Relaxed structures from a DFT study of Li on Nb's site in Nb (Im-3m)

They can include metastable forms and reference structures, such as a clean host or a free molecule. Learned potentials proposed many of the starting structures, and made any amorphous part.

A periodic cell (LiNb215), relaxed in r2SCAN:
216
Lattice="-9.9131 9.9131 9.9131 9.9131 -9.9131 9.9131 9.9131 9.9131 -9.9131" pbc="T T T"
Nb 8.259 8.259 -8.259
Nb 6.603 6.603 -6.603
Nb 9.913 6.615 -6.615
Nb 6.615 9.913 -6.615
Nb 4.957 4.957 -4.957
Nb 8.264 4.959 -4.959
Nb 11.562 4.959 -4.959
Nb 4.959 8.264 -4.959
Nb 8.262 8.262 -4.971
Nb 4.959 11.562 -4.959
Nb 3.31 3.31 -3.31
Nb 6.607 3.303 -3.303
Nb 9.913 3.301 -3.301
Nb 13.219 3.303 -3.303
Nb 3.303 6.607 -3.303
Nb 6.611 6.611 -3.306
Nb 9.913 6.609 -3.306
Nb 3.301 9.913 -3.301
Nb 6.609 9.913 -3.306
Nb 3.303 13.219 -3.303
Nb 1.654 1.654 -1.654
Nb 4.942 1.652 -1.652
Nb 8.257 1.653 -1.653
Nb 11.569 1.653 -1.653
Nb 14.884 1.652 -1.652
Nb 1.652 4.942 -1.652
Nb 8.26 4.957 -1.653
Nb 11.566 4.957 -1.653
Nb 1.653 8.257 -1.653
Nb 4.957 8.26 -1.653
Nb 8.26 8.26 -1.656
Nb 1.653 11.569 -1.653
Nb 4.957 11.566 -1.653
Nb 1.652 14.884 -1.652
Nb 4.955 4.955 -1.649
Li 0 0 0
Nb 3.307 0 0
Nb 6.619 0 0
Nb 9.913 0 0
Nb 13.207 0 0
Nb 16.519 0 0
Nb 0 3.307 0
Nb 3.298 3.298 0
Nb 6.607 3.304 0
Nb 9.913 3.306 0
Nb 13.219 3.304 0
Nb 0 6.619 0
Nb 3.304 6.607 0
Nb 6.612 6.612 0
Nb 9.913 6.607 0
Nb 0 9.913 0
Nb 3.306 9.913 0
Nb 6.607 9.913 0
Nb 0 13.207 0
Nb 3.304 13.219 0
Nb 0 16.519 0
Nb 4.955 4.955 1.649
Nb 1.654 -1.654 1.654
Nb 4.942 -1.652 1.652
Nb 8.257 -1.653 1.653
Nb 11.569 -1.653 1.653
Nb 14.884 -1.652 1.652
Nb -1.654 1.654 1.654
Nb 1.654 1.654 1.654
Nb 4.942 1.652 1.652
Nb 8.257 1.653 1.653
Nb 11.569 1.653 1.653
Nb 14.884 1.652 1.652
Nb -1.652 4.942 1.652
Nb 1.652 4.942 1.652
Nb 8.26 4.957 1.653
Nb 11.566 4.957 1.653
Nb -1.653 8.257 1.653
Nb 1.653 8.257 1.653
Nb 4.957 8.26 1.653
Nb 8.26 8.26 1.656
Nb -1.653 11.569 1.653
Nb 1.653 11.569 1.653
Nb 4.957 11.566 1.653
Nb -1.652 14.884 1.652
Nb 1.652 14.884 1.652
Nb 3.31 -3.31 3.31
Nb 6.607 -3.303 3.303
Nb 9.913 -3.301 3.301
Nb 13.219 -3.303 3.303
Nb 0 0 3.307
Nb 3.298 0 3.298
Nb 6.607 0 3.304
Nb 9.913 0 3.306
Nb 13.219 0 3.304
Nb -3.31 3.31 3.31
Nb 0 3.298 3.298
Nb 3.31 3.31 3.31
Nb 6.607 3.303 3.303
Nb 9.913 3.301 3.301
Nb 13.219 3.303 3.303
Nb -3.303 6.607 3.303
Nb 0 6.607 3.304
Nb 3.303 6.607 3.303
Nb 6.611 6.611 3.306
Nb 9.913 6.609 3.306
Nb -3.301 9.913 3.301
Nb 0 9.913 3.306
Nb 3.301 9.913 3.301
Nb 6.609 9.913 3.306
Nb -3.303 13.219 3.303
Nb 0 13.219 3.304
Nb 3.303 13.219 3.303
Nb 1.652 -1.652 4.942
Nb -1.652 1.652 4.942
Nb 1.652 1.652 4.942
Nb 4.957 -4.957 4.957
Nb 8.264 -4.959 4.959
Nb 11.562 -4.959 4.959
Nb 8.26 -1.653 4.957
Nb 11.566 -1.653 4.957
Nb 4.955 -1.649 4.955
Nb 4.955 1.649 4.955
Nb 8.26 1.653 4.957
Nb 11.566 1.653 4.957
Nb -4.957 4.957 4.957
Nb -1.649 4.955 4.955
Nb 1.649 4.955 4.955
Nb 4.957 4.957 4.957
Nb 8.264 4.959 4.959
Nb 11.562 4.959 4.959
Nb -4.959 8.264 4.959
Nb -1.653 8.26 4.957
Nb 1.653 8.26 4.957
Nb 4.959 8.264 4.959
Nb 8.262 8.262 4.971
Nb -4.959 11.562 4.959
Nb -1.653 11.566 4.957
Nb 1.653 11.566 4.957
Nb 4.959 11.562 4.959
Nb 6.603 -6.603 6.603
Nb 9.913 -6.615 6.615
Nb 3.303 -3.303 6.607
Nb 6.611 -3.306 6.611
Nb 9.913 -3.306 6.609
Nb 0 0 6.619
Nb 3.304 0 6.607
Nb 6.612 0 6.612
Nb 9.913 0 6.607
Nb -3.303 3.303 6.607
Nb 0 3.304 6.607
Nb 3.303 3.303 6.607
Nb 6.611 3.306 6.611
Nb 9.913 3.306 6.609
Nb -6.603 6.603 6.603
Nb -3.306 6.611 6.611
Nb 0 6.612 6.612
Nb 3.306 6.611 6.611
Nb 6.603 6.603 6.603
Nb 9.913 6.615 6.615
Nb -6.615 9.913 6.615
Nb -3.306 9.913 6.609
Nb 0 9.913 6.607
Nb 3.306 9.913 6.609
Nb 6.615 9.913 6.615
Nb 8.259 -8.259 8.259
Nb 4.959 -4.959 8.264
Nb 8.262 -4.971 8.262
Nb 1.653 -1.653 8.257
Nb 4.957 -1.653 8.26
Nb 8.26 -1.656 8.26
Nb -1.653 1.653 8.257
Nb 1.653 1.653 8.257
Nb 4.957 1.653 8.26
Nb 8.26 1.656 8.26
Nb -4.959 4.959 8.264
Nb -1.653 4.957 8.26
Nb 1.653 4.957 8.26
Nb 4.959 4.959 8.264
Nb 8.262 4.971 8.262
Nb -8.259 8.259 8.259
Nb -4.971 8.262 8.262
Nb -1.656 8.26 8.26
Nb 1.656 8.26 8.26
Nb 4.971 8.262 8.262
Nb 8.259 8.259 8.259
Nb 6.615 -6.615 9.913
Nb 3.301 -3.301 9.913
Nb 6.609 -3.306 9.913
Nb 0 0 9.913
Nb 3.306 0 9.913
Nb 6.607 0 9.913
Nb -3.301 3.301 9.913
Nb 0 3.306 9.913
Nb 3.301 3.301 9.913
Nb 6.609 3.306 9.913
Nb -6.615 6.615 9.913
Nb -3.306 6.609 9.913
Nb 0 6.607 9.913
Nb 3.306 6.609 9.913
Nb 6.615 6.615 9.913
Nb 4.959 -4.959 11.562
Nb 1.653 -1.653 11.569
Nb 4.957 -1.653 11.566
Nb -1.653 1.653 11.569
Nb 1.653 1.653 11.569
Nb 4.957 1.653 11.566
Nb -4.959 4.959 11.562
Nb -1.653 4.957 11.566
Nb 1.653 4.957 11.566
Nb 4.959 4.959 11.562
Nb 3.303 -3.303 13.219
Nb 0 0 13.207
Nb 3.304 0 13.219
Nb -3.303 3.303 13.219
Nb 0 3.304 13.219
Nb 3.303 3.303 13.219
Nb 1.652 -1.652 14.884
Nb -1.652 1.652 14.884
Nb 1.652 1.652 14.884
Nb 0 0 16.519
